Relaxed crystal structures

Ba4In6O13 (Iba2), relaxed in r2SCANh:
{"group": "Iba2", "cell": {"a": 11.85, "b": 20.947, "c": 5.805}, "sites": [["Ba", "8c", 0.1235, 0.3363, 0], ["Ba", "8c", 0.1312, 0.156, 0.0069], ["In", "8c", 0.1061, 0.4524, 0.5029], ["In", "8c", 0.124, 0.2473, 0.5012], ["In", "8c", 0.1283, 0.0367, 0.5645], ["O", "4a", 0, 0, 0.2899], ["O", "8c", 0.003, 0.2405, 0.7569], ["O", "8c", 0.0771, 0.4547, 0.8693], ["O", "8c", 0.1169, 0.3548, 0.4816], ["O", "8c", 0.1321, 0.1317, 0.4985], ["O", "8c", 0.2197, 0.0349, 0.8972], ["O", "8c", 0.2496, 0.2474, 0.2504]]}

Ba4YCuW2O12 (P4/mmm), relaxed in r2SCAN:
{"group": "P4/mmm", "cell": {"a": 5.876, "c": 8.365}, "sites": [["Ba", "4i", 0, 0.5, 0.2659], ["Y", "1a", 0, 0, 0], ["Cu", "1d", 0.5, 0.5, 0.5], ["W", "1b", 0, 0, 0.5], ["W", "1c", 0.5, 0.5, 0], ["O", "2g", 0, 0, 0.2661], ["O", "2h", 0.5, 0.5, 0.2272], ["O", "4j", 0.2666, 0.2666, 0], ["O", "4k", 0.2304, 0.2304, 0.5]]}

Ba4YCuW2O12 (R-3m), relaxed in r2SCAN:
{"group": "R-3m", "cell": {"a": 5.874, "c": 28.903}, "sites": [["Ba", "6c", 0, 0, 0.1275], ["Ba", "6c", 0, 0, 0.3787], ["Y", "3a", 0, 0, 0], ["Cu", "3b", 0, 0, 0.5], ["W", "6c", 0, 0, 0.2475], ["O", "18h", 0.8216, 0.1784, 0.0446], ["O", "18h", 0.5117, 0.4883, 0.1216]]}
